Relaxed structures from a DFT study of a kink in the B step (close-packed, with a triangular microfacet) on the (111) surface of Cu (Fm-3m); unreconstructed, from the vicinal (9 11 5) surface with kinks 6.3 Å apart and terraces 7.3 Å wide

They can include metastable forms, forms that only their symmetry keeps from distorting, and reference structures, such as a clean host or a free molecule. Many lattices were held, and may come from another functional.

A slab (20 Cu atoms), relaxed in PBEsol:
20
Lattice="2.524 0 0 0 7.5721 0 0 0 23.3" pbc="T T F"
Cu 0.631 2.774 6.115
Cu 1.893 4.841 6.633
Cu 0.631 6.926 7.176
Cu 1.893 1.423 7.741
Cu 0.631 3.558 8.415
Cu 1.893 5.688 8.974
Cu 0.631 0.219 9.564
Cu 1.893 2.304 10.167
Cu 0.631 4.419 10.76
Cu 1.893 6.524 11.346
Cu 0.631 1.048 11.954
Cu 1.893 3.153 12.54
Cu 0.631 5.268 13.133
Cu 1.893 7.353 13.736
Cu 0.631 1.884 14.326
Cu 1.893 4.014 14.885
Cu 0.631 6.149 15.559
Cu 1.893 0.646 16.124
Cu 0.631 2.731 16.667
Cu 1.893 4.798 17.185

A slab (51 Cu atoms), relaxed in PBEsol:
51
Lattice="6.6779 0 0 2.385 7.1866 0 0 0 23.8" pbc="T T F"
Cu 6.661 1.83 6.14
Cu 4.301 2.604 6.337
Cu 1.906 3.368 6.535
Cu 6.205 4.162 6.732
Cu 3.816 4.936 6.955
Cu 8.113 5.73 7.156
Cu 5.723 6.504 7.387
Cu 0.954 0.102 7.604
Cu 5.228 0.874 7.847
Cu 2.844 1.663 8.069
Cu 7.164 2.479 8.385
Cu 4.768 3.277 8.619
Cu 2.392 4.081 8.838
Cu 6.687 4.882 9.064
Cu 4.303 5.675 9.293
Cu 8.595 6.464 9.526
Cu 3.822 0.069 9.761
Cu 1.437 0.85 10.008
Cu 5.723 1.64 10.25
Cu 3.331 2.431 10.479
Cu 7.63 3.23 10.722
Cu 5.25 4.024 10.957
Cu 2.868 4.817 11.185
Cu 7.161 5.61 11.42
Cu 4.776 6.397 11.66
Cu 0 0 11.9
Cu 4.287 0.79 12.14
Cu 1.902 1.577 12.38
Cu 6.195 2.37 12.615
Cu 3.813 3.163 12.843
Cu 1.432 3.957 13.078
Cu 5.732 4.756 13.321
Cu 3.34 5.547 13.55
Cu 7.626 6.337 13.792
Cu 5.241 7.117 14.039
Cu 0.468 0.723 14.274
Cu 4.759 1.512 14.507
Cu 2.376 2.304 14.736
Cu 6.671 3.105 14.962
Cu 4.294 3.91 15.181
Cu 1.899 4.708 15.415
Cu 6.219 5.524 15.731
Cu 3.835 6.313 15.953
Cu 8.109 7.084 16.196
Cu 3.34 0.682 16.413
Cu 0.95 1.456 16.644
Cu 5.247 2.251 16.845
Cu 2.858 3.025 17.068
Cu 7.157 3.819 17.265
Cu 4.762 4.583 17.463
Cu 2.402 5.356 17.66

A slab (15 Cu atoms), relaxed in PBEsol:
15
Lattice="2.524 0 0 0 7.5721 0 0 0 20.3" pbc="T T F"
Cu 1.262 0.462 6.116
Cu 0 2.534 6.619
Cu 1.262 4.612 7.178
Cu 0 6.68 7.74
Cu 1.262 1.248 8.399
Cu 0 3.369 8.965
Cu 1.262 5.471 9.554
Cu 0 0 10.15
Cu 1.262 2.101 10.746
Cu 0 4.203 11.335
Cu 1.262 6.324 11.901
Cu 0 0.892 12.56
Cu 1.262 2.96 13.122
Cu 0 5.038 13.681
Cu 1.262 7.11 14.184

A slab (38 Cu atoms), relaxed in PBEsol:
38
Lattice="6.6779 0 0 2.385 7.1866 0 0 0 20.8" pbc="T T F"
Cu 4.514 6.976 6.184
Cu 6.448 0.559 6.379
Cu 4.054 1.32 6.577
Cu 1.675 2.117 6.773
Cu 5.963 2.89 6.993
Cu 3.583 3.683 7.206
Cu 7.869 4.46 7.437
Cu 5.486 5.245 7.652
Cu 3.082 6.014 7.892
Cu 7.381 6.806 8.112
Cu 2.635 0.437 8.423
Cu 6.918 1.236 8.656
Cu 4.536 2.039 8.877
Cu 2.151 2.838 9.106
Cu 6.443 3.628 9.332
Cu 4.057 4.418 9.571
Cu 8.351 5.209 9.801
Cu 5.968 5.992 10.046
Cu 3.583 6.789 10.289
Cu 5.48 0.397 10.511
Cu 3.095 1.194 10.754
Cu 0.712 1.978 10.999
Cu 5.006 2.769 11.229
Cu 2.62 3.559 11.468
Cu 6.912 4.349 11.694
Cu 4.527 5.147 11.923
Cu 2.145 5.951 12.144
Cu 6.427 6.749 12.377
Cu 1.682 0.381 12.688
Cu 5.981 1.173 12.908
Cu 3.577 1.941 13.148
Cu 1.194 2.727 13.363
Cu 5.479 3.503 13.594
Cu 3.1 4.297 13.807
Cu 7.388 5.07 14.027
Cu 5.009 5.867 14.223
Cu 2.614 6.628 14.421
Cu 4.549 0.211 14.616
